Relaxed structures: CF on GeSe

In the stack, the two sheets are strained by up to about 3% to share a cell.

The stack (C36F36Ge12Se12), relaxed in r2SCAN+rVV10:
96
Lattice="9.0705 0 0 1.5789 11.4522 0 0 0 22.8805" pbc="T T F"
Ge 6.356 0.745 7.001
Ge 0.572 2.654 7.001
Ge 3.859 4.563 7.001
Ge 7.145 6.472 7.001
Ge 1.361 8.381 7.001
Ge 4.648 10.289 7.002
Se 8.893 0.212 7.12
Se 3.109 2.12 7.119
Se 6.396 4.029 7.12
Se 9.682 5.938 7.119
Se 3.898 7.846 7.119
Se 7.185 9.755 7.12
Se 6.003 1.162 9.463
Se 9.287 3.073 9.464
Se 3.507 4.981 9.463
Se 6.791 6.892 9.463
Se 10.079 8.799 9.465
Se 4.295 10.707 9.465
Ge 3.462 1.7 9.578
Ge 6.748 3.61 9.58
Ge 0.967 5.519 9.576
Ge 4.251 7.43 9.578
Ge 7.54 9.337 9.581
Ge 1.755 11.246 9.581
F 1.713 0.593 12.641
F 8.352 1.232 12.642
F 5.919 1.867 12.644
F 3.488 2.504 12.646
F 1.058 3.139 12.644
F 7.696 3.775 12.644
F 5.261 4.411 12.642
F 2.831 5.048 12.645
F 9.467 5.684 12.647
F 7.037 6.317 12.645
F 4.608 6.955 12.645
F 2.173 7.592 12.642
F 8.812 8.226 12.642
F 6.379 8.864 12.643
F 3.948 9.5 12.643
F 1.516 10.134 12.643
F 8.157 10.775 12.642
F 5.724 11.409 12.642
C 1.713 0.594 14.02
C 8.352 1.231 14.019
C 5.92 1.867 14.023
C 3.488 2.504 14.024
C 1.057 3.14 14.021
C 7.695 3.775 14.023
C 5.263 4.411 14.02
C 2.831 5.048 14.022
C 9.469 5.684 14.025
C 7.038 6.32 14.022
C 4.607 6.956 14.024
C 2.174 7.592 14.019
C 8.812 8.228 14.02
C 6.381 8.865 14.021
C 3.948 9.501 14.02
C 1.517 10.137 14.022
C 8.156 10.774 14.02
C 5.724 11.41 14.02
C 0.309 0.169 14.503
C 6.948 0.806 14.504
C 4.516 1.442 14.505
C 2.084 2.078 14.505
C 8.723 2.714 14.505
C 6.291 3.35 14.504
C 3.859 3.986 14.505
C 1.427 4.623 14.506
C 8.065 5.259 14.507
C 5.634 5.895 14.505
C 3.202 6.531 14.505
C 9.84 7.167 14.504
C 7.409 7.803 14.504
C 4.977 8.44 14.505
C 2.545 9.076 14.504
C 9.184 9.713 14.504
C 6.752 10.349 14.503
C 4.32 10.985 14.503
F 0.31 0.17 15.879
F 6.95 0.806 15.88
F 4.516 1.441 15.881
F 2.084 2.078 15.881
F 8.724 2.714 15.881
F 6.291 3.351 15.881
F 3.86 3.988 15.881
F 1.429 4.623 15.882
F 8.065 5.259 15.883
F 5.634 5.895 15.881
F 3.203 6.532 15.881
F 9.841 7.169 15.881
F 7.409 7.805 15.88
F 4.978 8.441 15.881
F 2.545 9.077 15.88
F 9.184 9.713 15.88
F 6.753 10.349 15.879
F 4.32 10.986 15.88
